Relaxed structures: amorphous SiO2/HfO2 with an oxide layer of 50% Li and 50% Tm

Each slab has the added oxide between SiO2 below and HfO2 above. Learned potentials melted, quenched and relaxed it. DFT then relaxed only its middle, for up to 12 steps.

A slab (Hf24Li4O104Si24Tm4), relaxed in r2SCAN:
160
Lattice="10.5 0 0 0 10.5 0 0 0 28" pbc="T T F"
O 5.003 0.852 5.145
O 7.592 0.254 5.155
O 8.409 8.034 5.16
O 2.281 0.068 5.431
O 10.147 10.115 5.381
O 7.334 5.437 5.532
O 4.732 4.597 5.595
O 6.743 2.852 5.7
Si 8.635 9.6 5.682
Si 6.46 1.243 5.815
Si 3.574 0.929 5.943
O 3.147 2.494 5.898
O 2.041 4.934 5.868
O 9.927 5.965 5.965
Si 8.407 6.592 5.99
Si 6.264 4.363 6.15
Si 3.355 4.049 6.283
Si 0.918 10.482 6.329
Si 0.693 5.272 6.736
O 0.814 1.424 7.052
O 8.428 9.501 7.291
O 3.861 0.274 7.419
O 6.341 0.931 7.407
O 0.218 3.897 7.401
O 7.872 6.981 7.482
O 0.94 9.397 7.533
O 5.873 8.886 7.598
O 6.105 4.55 7.782
O 3.555 4.084 7.909
O 1.153 6.205 7.964
Si 7.405 8.448 7.987
Si 0.314 2.493 8.142
Si 5.293 10.36 8.06
O 9.287 2.164 8.535
Si 4.897 4.13 8.822
Si 0.529 9.37 9.146
Li 2.849 0.927 9.333
O 1.351 2.5 9.397
O 5.233 2.705 9.537
Si 0.729 6.434 9.533
O 0.028 7.914 9.495
O 5.146 0.157 9.631
O 7.425 8.528 9.581
O 9.881 10.427 9.628
Si 9.078 1.324 9.915
O 4.858 5.262 9.965
O 1.89 9.732 10.043
O 10.027 5.439 10.062
O 7.502 1.275 10.21
Si 5.906 1.44 10.355
O 2.01 6.349 10.43
O 7.514 4.94 10.715
Si 0.975 2.529 11.04
O 9.889 2.128 11.089
Si 6.037 5.392 11.167
Si 7.314 8.103 11.157
Si 8.931 5.632 11.261
O 6.052 7.003 11.439
O 1.879 1.267 11.492
O 8.633 7.22 11.461
Si 2.031 10.167 11.653
O 5.43 1.492 11.862
O 1.519 3.739 11.895
Tm 3.153 5.341 11.857
O 6.858 9.239 12.127
O 3.567 10.074 12.21
O 5.275 4.593 12.297
O 0.916 9.585 12.618
O 9.311 5.017 12.672
Si 4.418 0.822 12.975
O 3.459 7.104 12.976
Tm 5.246 8.349 13.406
O 3.603 2.042 13.571
O 3.199 4.702 13.966
O 5.295 10.457 14.006
Tm 1.73 3.196 14.285
Si 0.64 9.432 14.258
Tm 5.153 3.741 14.387
O 9.589 8.95 14.386
O 7.072 4.892 14.553
O 10.02 2.918 14.723
Hf 9.283 4.812 14.659
O 0.788 5.329 14.706
Hf 2.561 6.513 14.778
O 1.631 8.296 14.773
O 7.096 8.121 14.946
O 0.79 0.377 15.021
O 7.806 0.237 15.282
O 4.617 7.465 15.366
Si 8.298 9.143 15.351
O 5.28 2.23 15.937
Hf 6.389 6.25 15.949
Hf 9.485 1.476 16.017
Hf 5.713 0.354 16.098
O 3.798 10.254 16.129
O 2.548 2.732 16.154
O 4.876 4.853 16.174
O 8.72 5.962 16.23
O 8.284 2.763 16.768
O 2.692 6.653 16.777
O 8.759 9.159 16.928
Hf 2.158 0.759 16.982
Hf 3.729 8.454 17.171
O 0.296 1.454 17.484
Hf 4.115 3.252 17.511
O 5.743 9.039 17.486
O 1.921 9.349 17.567
O 6.73 6.284 17.846
O 6.447 0.859 17.907
Li 0.152 8.573 17.869
Hf 8.752 6.077 18.247
O 0.234 6.532 18.232
O 3.359 1.513 18.362
Hf 7.427 2.545 18.574
O 5.775 3.597 18.571
Hf 2.111 6.155 18.621
Hf 7.447 9.583 18.573
O 3.074 4.422 18.861
O 3.446 7.612 19.045
O 8.541 0.747 19.131
O 8.649 4.243 19.082
O 8.512 7.893 19.143
Li 0.577 2.246 19.279
Li 5.874 5.5 19.288
O 1.999 2.526 20.72
O 7.248 2.529 20.731
O 1.997 6.03 20.724
O 7.244 6.032 20.737
O 1.995 9.521 20.72
O 7.242 9.525 20.733
O 4.528 2.525 20.921
O 9.775 2.527 20.925
O 4.527 6.025 20.918
O 9.773 6.027 20.925
O 4.524 9.523 20.926
O 9.771 9.522 20.929
Hf 3.415 0.773 21.203
Hf 8.663 0.774 21.215
Hf 3.413 4.274 21.203
Hf 8.661 4.275 21.218
Hf 3.41 7.773 21.206
Hf 8.657 7.775 21.219
Hf 0.753 2.523 22.308
Hf 5.998 2.523 22.315
Hf 0.748 6.024 22.311
Hf 5.992 6.024 22.318
Hf 0.751 9.521 22.31
Hf 5.996 9.523 22.318
O 2.046 0.771 22.674
O 4.851 0.775 22.737
O 7.293 0.776 22.686
O 10.106 0.775 22.737
O 2.046 4.27 22.677
O 4.849 4.277 22.735
O 7.292 4.272 22.692
O 10.105 4.277 22.739
O 2.046 7.776 22.684
O 4.849 7.771 22.737
O 7.293 7.779 22.698
O 10.104 7.771 22.742

A slab (Hf24Li4O104Si24Tm4), relaxed in r2SCAN:
160
Lattice="10.5 0 0 0 10.5 0 0 0 28" pbc="T T F"
O 1.678 7.81 5.205
O 2.26 10.498 5.438
O 1.025 2.388 5.647
O 1.518 5.007 5.703
O 9.948 6.637 5.67
O 4.038 8.484 5.857
O 7.526 5.428 5.976
Si 1.042 6.544 5.986
Si 2.509 8.99 5.963
Si 2.102 1.363 6.313
O 3.497 2.172 6.303
O 5.216 6.1 6.338
O 5.747 3.474 6.377
Si 0.705 3.779 6.422
O 9.637 4.157 6.396
O 5.687 0.768 6.463
Si 9.001 5.64 6.524
Si 6.244 4.941 6.823
Si 4.978 2.168 6.917
Si 4.938 7.596 6.865
O 6.199 8.6 7.137
O 2.074 9.091 7.515
O 1.365 6.654 7.585
Si 6.011 10.142 7.604
O 1.629 1.094 7.861
O 0.963 3.523 8.024
O 8.922 6.267 8.016
O 4.189 7.248 8.233
O 7.383 0.137 8.272
O 9.574 1.588 8.321
O 6.573 4.87 8.43
Si 1.471 7.997 8.511
O 4.911 2.234 8.56
O 4.709 10.22 8.63
Si 0.591 2.062 8.665
O 10.448 8.305 8.938
Si 8.236 1.189 9.14
Si 6.034 3.387 9.213
Si 9.418 7.077 9.333
O 7.394 2.565 9.387
Si 3.928 7.46 9.81
O 2.312 7.592 9.841
Li 6.816 6.573 9.912
O 0.791 1.905 10.234
O 10.176 5.941 10.201
O 8.225 7.741 10.17
Si 4.347 10.305 10.229
O 4.934 6.321 10.379
O 2.891 0.407 10.579
O 8.5 0.583 10.605
O 4.436 8.734 10.628
O 5.639 3.85 10.691
O 5.483 0.493 11.137
O 3.261 4.688 11.262
Si 1.72 1.228 11.378
Li 7.221 1.901 11.426
Si 4.81 5.071 11.427
Si 10.113 5.791 11.817
Tm 8.865 9.249 11.782
O 2.276 2.474 12.21
O 0.874 4.841 12.225
O 0.84 0.272 12.348
O 8.738 5.023 12.264
Si 2.283 4.083 12.396
O 10.111 7.294 12.458
O 6.954 9.292 12.605
Si 5.859 10.478 12.712
O 5.377 5.497 12.822
O 6.491 1.47 13.094
O 4.62 10.005 13.582
Li 6.011 7.404 13.736
O 9.614 9.613 13.84
O 2.872 4.311 13.867
Si 8.567 4.749 13.914
Si 0.559 10.415 13.991
O 7.127 3.899 14.109
O 9.786 3.847 14.354
O 1.447 9.084 14.37
Si 6.763 2.317 14.491
O 8.56 6.257 14.565
Hf 10.166 7.604 14.643
Tm 4.799 4.789 14.812
O 0.853 1.137 14.974
O 1.159 6.431 15.012
Tm 3.459 8.929 15.025
O 7.98 1.56 15.146
O 4.63 7.002 15.057
O 5.358 2.435 15.304
Tm 1.144 4.171 15.255
O 2.338 2.836 16.579
O 3.339 0.043 16.68
O 5.867 5.024 16.673
O 10.073 7.782 16.664
O 2.962 5.347 16.821
O 0.024 5.058 16.859
O 2.975 7.95 16.894
O 6.445 10.429 16.89
O 9.977 10.419 16.932
Hf 8.267 1.062 17.042
O 6.492 7.654 17.029
Hf 4.956 1.315 17.178
Hf 1.029 1.392 17.177
Hf 1.3 6.681 17.213
Hf 4.751 6.753 17.225
O 9.739 2.463 17.318
Li 8.183 6.764 17.297
O 6.888 2.391 17.713
O 4.531 2.898 18.346
Hf 2.849 3.983 18.377
Hf 6.318 4.148 18.419
Hf 10.077 4.08 18.491
Hf 6.58 9.069 18.471
Hf 9.944 9.1 18.472
Hf 3.027 9.348 18.459
O 8.197 4.983 18.747
O 8.32 8.039 18.748
O 1.24 8.129 18.679
O 4.699 8.17 18.742
O 1.367 0.179 18.795
O 1.221 2.829 18.789
O 8.236 0.096 18.901
O 4.702 0.218 18.904
O 1.261 5.437 18.939
O 4.688 5.433 18.923
O 2.979 4.242 20.576
O 6.481 4.242 20.578
O 9.981 4.243 20.58
O 2.981 9.492 20.565
O 6.478 9.494 20.566
O 9.981 9.497 20.564
O 2.98 1.518 20.76
O 6.48 1.518 20.763
O 9.98 1.523 20.761
O 2.981 6.766 20.771
O 6.481 6.766 20.769
O 9.981 6.769 20.76
Hf 1.229 0.403 21.047
Hf 4.729 0.402 21.046
Hf 8.23 0.405 21.046
Hf 1.229 5.651 21.06
Hf 4.73 5.652 21.061
Hf 8.231 5.651 21.062
Hf 9.981 8.239 22.147
Hf 2.98 2.984 22.156
Hf 6.48 2.984 22.158
Hf 9.98 2.985 22.16
Hf 2.981 8.24 22.152
Hf 6.481 8.241 22.152
O 1.231 4.277 22.532
O 4.729 4.277 22.531
O 8.229 4.277 22.534
O 1.229 9.53 22.518
O 4.728 9.531 22.519
O 8.227 9.53 22.515
O 1.23 1.835 22.578
O 4.728 1.835 22.576
O 8.23 1.835 22.58
O 1.226 7.09 22.582
O 4.731 7.09 22.585
O 8.234 7.091 22.582

A slab (Hf24Li4O104Si24Tm4), relaxed in r2SCAN:
160
Lattice="10.5 0 0 0 10.5 0 0 0 29" pbc="T T F"
O 5.72 2.302 5.531
O 0.426 2.668 5.466
O 3.056 2.138 5.588
O 8.345 2.953 5.618
O 6.562 4.777 6.097
Si 6.883 3.196 6.226
Si 9.728 3.36 6.326
Si 4.426 1.811 6.379
Si 1.737 2.535 6.422
O 4.343 6.039 6.421
O 10.031 4.957 6.452
O 3.531 8.483 6.499
O 1.696 6.511 6.6
O 4.562 0.267 6.755
Si 3.181 6.99 7.001
Si 5.746 5.693 7.145
O 1.871 3.975 7.19
Si 0.891 5.282 7.292
O 1.403 1.349 7.498
O 6.633 6.939 7.633
Si 4.098 9.515 7.622
O 4.299 2.592 7.802
O 6.863 2.815 7.821
O 9.836 2.84 7.881
O 9.449 0.381 8.356
Si 0.095 1.511 8.453
O 5.412 4.876 8.507
O 5.341 8.984 8.511
Si 5.512 3.273 8.621
O 3.284 7.019 8.636
O 7.892 8.933 8.683
O 0.522 5.616 8.83
Si 6.588 8.017 8.838
O 2.936 9.624 8.774
Si 8.378 10.274 9.394
O 6.995 0.622 9.636
Si 2.724 8.227 9.578
O 0.4 1.954 10.002
O 1.219 7.903 10.016
Si 0.298 6.565 10.119
O 9.303 7.142 10.1
O 5.595 2.744 10.171
O 6.693 7.14 10.203
O 3.651 8.368 10.843
Si 6.393 1.506 10.854
O 8.302 4.864 10.868
Si 8.046 6.445 10.859
O 9.042 10.158 10.905
Li 1.891 1.789 11.061
O 0.623 5.58 11.356
Tm 10.014 3.714 11.464
O 7.762 1.792 11.759
O 5.399 0.673 11.867
Li 2.315 5.206 12.069
Si 8.475 0.368 12.243
O 1.836 3.163 12.355
O 8.092 7.091 12.357
Si 3.646 8.191 12.427
O 3.424 6.63 12.764
O 5.201 8.585 12.769
O 7.376 9.94 12.978
O 2.712 9.34 13.108
Si 5.774 10.067 13.055
O 9.492 0.667 13.461
O 9.655 3.738 13.544
Si 2.501 3.073 13.829
Si 7.807 6.59 13.834
O 6.864 5.308 13.89
O 3.794 4.017 13.991
Tm 4.856 5.796 14.124
O 2.672 1.543 14.401
O 5.207 10.495 14.53
O 9.224 6.746 14.714
O 6.952 7.707 14.784
Hf 3.178 10.158 14.866
Si 8.951 0.859 15.009
Si 10.25 3.536 14.99
O 1.409 3.659 14.968
O 3.719 8.058 15.143
Li 0.466 6.093 15.247
O 7.457 1.273 15.347
O 10.002 1.987 15.581
O 9.184 9.931 15.866
Li 1.361 1.701 15.973
O 9.921 4.628 16.137
Hf 8.355 7.884 16.118
O 1.629 10.118 16.243
O 4.813 6.076 16.422
O 2.217 6.154 16.367
Si 3.519 7.131 16.395
Tm 6.169 0.37 16.752
O 4.025 0.187 16.944
O 7.663 6.515 17.476
O 10.075 8.076 17.586
O 7.359 9.108 17.637
O 1.064 2.963 17.66
O 4.047 3.532 17.689
O 3.534 8.156 17.684
Hf 2.192 4.64 17.764
O 7.224 3.857 17.916
Hf 5.54 4.996 18.021
Hf 2.475 10.013 17.989
Hf 9.342 10.055 17.96
Tm 9.15 4.918 18.057
O 8.249 1.144 18.2
O 0.498 0.336 18.624
O 0.741 5.675 18.677
O 5.728 1.354 18.783
O 3.589 5.727 18.832
Hf 7.366 2.473 19.344
Hf 7.412 7.72 19.265
O 2.653 1.031 19.369
Hf 0.758 2.187 19.404
Hf 4.104 2.379 19.354
O 5.882 6.39 19.402
Hf 0.2 7.423 19.4
Hf 4.109 7.51 19.523
O 9.33 3.303 19.71
O 8.995 6.433 19.698
O 2.152 8.582 19.747
O 9.132 9.035 19.819
O 2.252 3.57 19.861
O 5.644 3.705 19.914
O 5.658 8.825 19.878
O 0.444 2.439 21.524
O 3.946 2.439 21.521
O 7.454 2.437 21.524
O 0.443 7.69 21.513
O 3.945 7.691 21.514
O 7.449 7.686 21.516
O 0.442 4.964 21.716
O 3.943 4.963 21.717
O 7.446 4.963 21.716
O 0.443 10.217 21.708
O 3.948 10.217 21.71
O 7.447 10.214 21.705
Hf 2.192 3.85 22.006
Hf 9.194 3.846 22.011
Hf 5.694 3.852 22.008
Hf 2.194 9.103 21.994
Hf 5.696 9.1 21.997
Hf 9.195 9.097 21.994
Hf 0.444 1.182 23.103
Hf 3.947 1.186 23.103
Hf 7.447 1.179 23.103
Hf 0.443 6.438 23.1
Hf 3.942 6.439 23.1
Hf 7.445 6.436 23.102
O 2.195 0.036 23.522
O 5.699 0.035 23.526
O 9.193 0.03 23.524
O 2.196 2.477 23.478
O 5.694 2.478 23.477
O 9.195 2.474 23.486
O 2.192 5.289 23.53
O 5.694 5.291 23.53
O 9.192 5.287 23.533
O 2.191 7.73 23.466
O 5.691 7.732 23.472
O 9.194 7.729 23.472

A slab (Hf24Li4O104Si24Tm4), relaxed in r2SCAN:
160
Lattice="10.5 0 0 0 10.5 0 0 0 29" pbc="T T F"
O 8.34 2.939 5.495
O 9.342 5.638 5.734
O 2.795 9.296 5.925
O 4.373 0.968 6.083
O 0.444 3.66 6.093
O 0.24 7.899 6.059
Si 9.357 4.074 6.181
O 2.63 5.498 6.199
O 7.881 7.636 6.455
O 5.598 9.187 6.505
O 5.832 3.13 6.623
Si 9.432 7.019 6.602
Si 4.148 9.952 6.63
O 2.979 3.093 6.7
Si 1.805 4.212 6.825
O 5.072 6.774 6.793
Si 1.552 8.604 6.798
Si 4.413 2.364 6.931
Si 7.42 2.819 6.903
Si 6.339 7.835 7.069
Si 3.541 6.37 7.248
O 8.438 3.956 7.579
O 2.469 7.542 7.662
O 0.802 9.751 7.661
O 7.462 1.465 7.836
O 9.897 6.681 8.142
O 3.784 10.035 8.223
O 1.189 4.68 8.282
O 4.423 2.023 8.52
O 3.766 5.393 8.522
O 6.7 7.83 8.647
Si 0.62 0.262 8.901
O 9.77 1.144 8.887
O 1.883 1.278 8.901
Si 3.447 0.871 9.084
Si 0.252 5.694 9.143
Si 8.202 1.289 9.291
O 7.645 5.524 9.942
Si 3.019 6.055 9.913
O 8.011 2.744 10.034
O 1.42 6.41 9.987
O 7.544 0.117 10.112
Si 7.056 7.024 10.064
O 9.945 4.735 10.165
O 3.577 7.541 10.26
O 0.659 9.951 10.318
Si 8.453 4.229 10.583
O 3.652 0.84 10.699
O 7.864 8.169 10.945
O 5.793 6.681 11.023
O 5.499 9.262 11.024
O 1.723 2.812 11.082
O 3.358 4.975 11.082
Si 4.717 7.859 11.349
Si 7.084 9.597 11.268
Si 2.672 1.624 11.718
O 9.819 1.214 11.792
Si 0.344 10.485 11.823
Si 2.455 3.983 11.972
O 8.292 3.999 12.193
O 1.79 0.512 12.504
O 3.458 2.763 12.655
O 10.265 9.294 12.736
O 7.168 10.263 12.75
O 1.492 4.808 12.934
O 4.343 7.892 12.885
Tm 8.527 1.948 13.144
Li 7.444 5.191 13.424
Tm 5.556 9.142 14.074
Li 4.467 2.643 14.299
Si 9.983 9.469 14.346
Hf 0.091 4.856 14.358
O 8.94 5.868 14.392
O 9.437 0.52 14.586
O 9.834 3.049 14.641
O 4.529 0.343 14.807
O 8.838 8.479 14.826
O 6.316 5.73 15.029
O 0.95 9.308 15.013
O 6.155 3.041 15.214
O 3.019 3.738 15.22
O 3.819 8.248 15.442
Hf 2.754 9.962 15.444
O 1.086 5.605 15.838
Tm 3.225 5.903 15.793
Hf 7.927 7.003 15.753
O 6.376 8.415 15.908
O 1.677 1.52 15.999
Si 6.228 4.446 16.051
Hf 9.973 1.67 16.247
Si 2.739 2.692 16.39
Tm 6.04 1.252 16.7
O 8.105 1.89 16.91
O 4.106 2.062 16.988
O 4.864 4.675 16.977
O 7.518 4.597 17.05
O 9.983 10.443 17.214
O 3.115 9.86 17.326
Li 10.438 5.539 17.434
O 9.037 6.899 17.372
Hf 4.938 8.406 17.45
O 3.275 6.957 17.6
O 10.17 3.263 17.799
O 2.366 3.477 17.824
O 5.695 10.131 18.059
O 6.261 7.184 18.346
O 6.208 2.631 18.578
Hf 8.128 3.214 18.568
Hf 4.389 3.474 18.683
O 0.962 5.431 19.133
Hf 8.013 6.891 19.072
Hf 10.067 10.274 19.09
O 1.123 1.216 19.208
Hf 2.18 7.053 19.214
O 1.165 8.889 19.163
Hf 2.747 10.443 19.17
Hf 1.007 3.418 19.286
O 8.97 1.551 19.613
O 8.665 5.008 19.573
O 3.723 8.614 19.638
O 8.869 8.659 19.63
O 3.768 1.661 19.651
O 3.711 5.069 19.672
Li 6.308 0.044 19.784
O 2.353 3.364 21.267
O 7.604 3.363 21.257
O 2.354 6.863 21.268
O 7.605 6.863 21.257
O 2.353 10.365 21.268
O 7.604 10.365 21.258
O 4.879 3.359 21.463
O 10.131 3.361 21.458
O 4.879 6.858 21.461
O 10.132 6.861 21.456
O 4.879 10.359 21.463
O 10.13 10.359 21.459
Hf 9.018 1.61 21.742
Hf 9.018 5.11 21.742
Hf 9.018 8.609 21.742
Hf 3.766 1.61 21.755
Hf 3.766 5.109 21.754
Hf 3.767 8.609 21.753
Hf 6.355 3.358 22.844
Hf 1.1 6.859 22.85
Hf 6.354 6.858 22.843
Hf 6.355 10.358 22.845
Hf 1.101 3.359 22.85
Hf 1.101 10.358 22.85
O 2.395 1.613 23.227
O 7.648 1.612 23.215
O 2.395 5.109 23.226
O 7.647 5.111 23.213
O 2.396 8.612 23.224
O 7.647 8.611 23.212
O 5.208 1.608 23.276
O 10.454 1.609 23.27
O 5.208 5.109 23.275
O 10.454 5.111 23.272
O 5.207 8.608 23.275
O 10.453 8.608 23.272

A slab (Hf24Li4O104Si24Tm4), relaxed in r2SCAN:
160
Lattice="10.5 0 0 0 10.5 0 0 0 28" pbc="T T F"
O 6.88 1.986 5.215
O 9.453 3.037 5.204
O 0.9 5.006 5.308
O 8.8 5.603 5.429
O 7.811 8.13 5.45
O 8.746 0.333 5.588
O 3.539 5.602 5.606
O 6.226 5.941 5.708
Si 8.409 1.913 5.79
Si 9.922 4.499 5.824
O 1.839 7.519 5.819
O 4.389 0.881 5.867
O 4.967 3.49 5.913
Si 5.539 1.998 6.137
Si 2.026 5.938 6.072
Si 7.684 6.596 6.051
O 10.185 8.838 6.137
O 2.057 10.131 6.119
Si 4.941 5.082 6.224
Si 8.664 9.329 6.198
Si 1.22 8.806 6.561
Si 3.386 0.126 6.908
O 8.416 2.32 7.362
O 10.035 4.465 7.453
O 3.985 9.291 7.594
O 5.978 1.661 7.683
O 1.813 5.718 7.673
O 7.998 6.759 7.665
O 8.048 9.364 7.718
O 4.933 5.23 7.828
O 3.024 1.074 8.152
O 1.264 8.725 8.183
O 1.68 3.224 8.25
Si 0.859 4.606 8.367
O 5.887 7.891 8.377
Si 7.259 2.281 8.477
Si 7.469 8.053 8.517
Si 4.512 8.521 8.895
Si 2.778 2.358 9.083
O 6.708 3.689 9.166
Si 5.206 4.411 9.182
O 10.344 0.225 9.26
O 4.1 3.262 9.319
O 3.601 7.366 9.544
Si 0.757 9.386 9.545
O 7.797 1.3 9.626
O 0.448 4.748 9.913
O 4.947 9.601 10.045
O 7.831 8.193 10.061
Si 9.27 0.97 10.234
O 10.38 8.35 10.423
O 2.05 9.762 10.417
O 5.16 5.443 10.456
O 2.432 1.822 10.58
O 9.852 2.386 10.695
Si 4.076 6.619 10.913
Si 10.174 3.939 11.143
Si 8.957 8.663 11.138
Li 7.278 4.093 11.219
O 8.904 10.328 11.375
Si 2.395 0.452 11.463
O 8.916 4.791 11.575
O 2.832 5.993 11.671
Si 4.957 9.426 11.66
O 4.725 7.777 11.891
O 3.79 10.463 12.172
Li 7.341 0.845 12.439
O 6.817 2.792 12.37
O 0.724 3.808 12.38
O 8.71 7.844 12.468
O 6.276 9.737 12.496
O 1.309 0.556 12.636
Li 9.109 6.029 12.926
Hf 1.745 5.272 13.124
Tm 7.123 8.207 13.835
Si 6.928 2.855 13.937
O 0.553 6.543 14.078
O 8.094 1.725 14.395
O 3.016 4.766 14.4
O 10.366 9.069 14.521
Hf 0.997 0.209 14.551
O 5.566 2.467 14.722
O 6.109 6.535 14.672
O 7.615 4.111 14.852
Si 10.261 7.563 15.079
O 1.882 1.957 15.197
O 8.755 6.931 15.176
O 2.623 9.901 15.234
Tm 4.213 6.08 15.439
O 7.5 9.49 15.355
Tm 4.033 1.438 15.569
Hf 8.438 2.526 16.189
Hf 7.267 5.713 16.252
O 0.5 7.701 16.6
O 10.236 3.263 16.672
O 5.413 4.939 16.683
O 3.448 7.652 16.687
O 5.394 0.259 16.839
O 0.425 0.351 16.752
Hf 1.537 2.286 17.128
O 6.323 7.559 17.226
Hf 2.182 9.167 17.155
Hf 7.044 9.553 17.168
O 3.358 3.106 17.254
O 7.714 3.883 17.424
O 8.247 0.964 17.513
O 2.822 0.669 17.571
O 8.664 6.205 17.872
Hf 4.741 4.152 18.438
O 8.706 9 18.355
Hf 9.859 0.253 18.497
Hf 4.561 7.347 18.487
Hf 10.123 7.413 18.458
Tm 9.537 4.232 18.558
O 3.494 5.684 18.58
Hf 4.538 0.382 18.651
O 3.404 9.058 18.755
O 0.405 2.108 18.945
Li 7.317 7.139 18.878
O 0.736 9.192 18.902
O 5.457 2.205 19.036
O 0.505 5.726 19.04
O 6.001 5.771 19.132
O 5.911 9.338 19.065
O 4.626 0.458 20.685
O 9.875 0.456 20.681
O 4.625 3.956 20.686
O 9.874 3.951 20.677
O 4.625 7.456 20.684
O 9.873 7.455 20.677
O 1.905 0.455 20.876
O 7.155 0.46 20.879
O 1.905 3.957 20.873
O 7.154 3.958 20.879
O 1.904 7.455 20.877
O 7.154 7.459 20.884
Hf 0.79 2.205 21.158
Hf 6.039 2.209 21.168
Hf 0.792 5.704 21.159
Hf 6.042 5.708 21.169
Hf 0.792 9.206 21.161
Hf 6.043 9.21 21.167
Hf 3.377 0.455 22.268
Hf 8.629 0.458 22.268
Hf 3.375 3.955 22.268
Hf 8.63 3.956 22.266
Hf 3.378 7.455 22.269
Hf 8.632 7.456 22.269
O 4.675 2.206 22.645
O 9.927 2.206 22.637
O 4.676 5.707 22.644
O 9.928 5.704 22.634
O 4.676 9.205 22.641
O 9.928 9.201 22.637
O 2.233 2.208 22.684
O 7.484 2.209 22.693
O 2.233 5.705 22.69
O 7.486 5.707 22.695
O 2.233 9.207 22.691
O 7.486 9.212 22.695

A slab (Hf24Li4O104Si24Tm4), relaxed in r2SCAN:
160
Lattice="10.5 0 0 0 10.5 0 0 0 29" pbc="T T F"
O 8.882 0.385 5.362
O 0.942 1.291 5.455
O 3.593 0.827 5.589
O 0.524 9.231 5.585
O 6.196 0.616 5.674
O 0.556 6.672 5.816
Si 10.387 0.167 5.942
O 2.601 3.229 6.097
Si 7.65 1.052 6.208
Si 2.325 1.642 6.198
O 7.774 2.646 6.155
O 9.667 4.363 6.313
O 2.803 8.039 6.321
Si 1.197 8.036 6.437
O 5.389 7.23 6.504
Si 4.857 0.524 6.573
O 7.023 5.058 6.578
Si 8.195 3.984 6.934
O 4.294 5.002 6.909
Si 0.125 5.529 6.883
Si 5.708 5.776 7.166
Si 4.173 8.086 7.182
Si 2.924 4.26 7.312
O 4.696 9.592 7.274
O 1.544 5.079 7.543
O 10.269 0.291 7.552
O 7.701 0.554 7.76
O 2.305 1.253 7.801
O 4.858 1.587 7.831
O 9.619 6.216 7.977
O 0.794 8.129 8.035
O 8.339 3.732 8.531
O 8.791 8.791 8.457
Si 8.999 10.402 8.462
Si 3.509 1.893 8.708
O 3.242 3.494 8.717
O 3.883 7.493 8.675
Si 9.894 7.629 8.713
O 5.988 5.991 8.753
Si 4.786 6.556 9.693
O 9.202 0.396 9.965
Si 7.949 3.942 10.132
Li 2.156 5.428 10.178
O 10.406 7.468 10.236
O 3.468 1.625 10.26
O 6.423 3.613 10.419
O 3.978 5.415 10.469
O 5.503 7.638 10.618
O 8.941 2.868 10.857
O 8.357 5.369 10.878
Si 9.06 1.325 11.272
Tm 4.611 3.281 11.279
Li 3.676 0.363 11.579
O 1.055 5.549 11.717
Si 0.463 7.068 11.715
O 5.258 1.311 11.956
O 7.837 0.792 12.18
O 10.407 1.228 12.171
Si 5.72 7.773 12.191
O 1.696 8.057 12.205
O 6.244 9.278 12.312
Si 8.332 6.007 12.396
Si 6.352 0.36 12.595
O 9.575 7.101 12.589
O 6.858 6.719 12.671
O 4.296 7.483 12.927
O 3.433 3.768 13.254
Tm 1.265 4.066 13.325
Si 2.905 8.281 13.323
O 3.49 9.862 13.312
O 8.488 5.028 13.64
Si 10.313 1.158 13.812
O 5.976 0.38 14.219
O 5.86 3.294 14.254
O 10.411 10.139 14.323
O 9.017 1.943 14.369
O 0.975 2.174 14.367
Li 6.645 5.104 14.35
Si 4.272 3.124 14.543
Si 4.336 0.112 14.555
O 3.74 1.583 14.592
O 2.38 7.926 14.761
O 0.504 4.706 15.097
Tm 7.251 2.094 15.478
Tm 9.193 5.904 15.624
O 7.087 6.123 15.909
O 4.319 9.749 15.904
O 3.946 3.704 16.002
Hf 10.488 2.972 16.199
Hf 10.006 9.695 16.221
O 4.176 6.372 16.316
O 7.775 10.435 16.333
O 8.527 3.774 16.368
Li 2.59 5.024 16.355
O 9.19 7.895 16.512
Hf 3.111 8 16.681
O 9.978 1.111 16.779
O 5.658 1.576 17.009
O 1.409 9.436 17.033
O 1.73 6.546 17.072
O 1.669 3.186 17.18
Hf 5.828 6.293 17.334
Hf 6.138 10.111 17.346
O 5.507 8.253 17.664
Hf 4.448 2.997 17.864
O 6.083 4.316 17.924
O 9.668 5.755 17.9
O 9.859 2.986 18.386
Hf 8.21 4.326 18.426
O 9.688 9.592 18.404
Hf 9.074 7.588 18.588
Hf 9.043 1.063 18.743
O 3.289 1.519 18.777
O 3.287 4.532 18.824
O 2.947 8.151 18.834
O 7.402 6.37 18.934
Hf 1.599 6.111 18.972
Hf 1.241 9.541 19.043
O 7.243 10.182 19.001
O 7.514 2.504 19.085
Hf 1.387 2.818 19.114
O 0.542 0.955 19.423
O 0.408 7.708 19.451
O 0.801 4.565 19.797
O 5.034 2.861 20.081
O 5.02 6.352 20.103
O 4.947 9.845 20.179
O 8.345 4.558 20.586
O 8.406 8.071 20.604
O 8.498 0.963 20.717
Hf 4.012 1.09 20.726
Hf 4.024 8.095 20.711
O 2.49 9.856 20.735
O 2.615 2.815 20.842
Hf 4.053 4.619 20.781
O 2.635 6.358 20.797
Hf 6.921 2.826 21.031
Hf 6.92 6.33 21.031
Hf 6.921 9.827 21.034
O 6.032 4.577 21.649
O 6.031 1.077 21.656
O 0.006 2.817 21.687
O 0.005 6.323 21.69
O 6.03 8.077 21.658
O 0.005 9.821 21.699
Hf 9.443 1.075 22.404
Hf 9.444 4.575 22.391
Hf 9.443 8.075 22.399
O 3.083 1.073 22.577
Hf 1.756 2.822 22.624
O 3.085 4.577 22.576
Hf 1.757 6.324 22.626
O 3.087 8.075 22.587
Hf 1.758 9.821 22.629
O 8.226 6.319 22.746
O 8.229 2.825 22.75
O 8.226 9.821 22.757
O 0.717 1.075 23.473
O 0.718 4.57 23.463
O 0.716 8.07 23.471
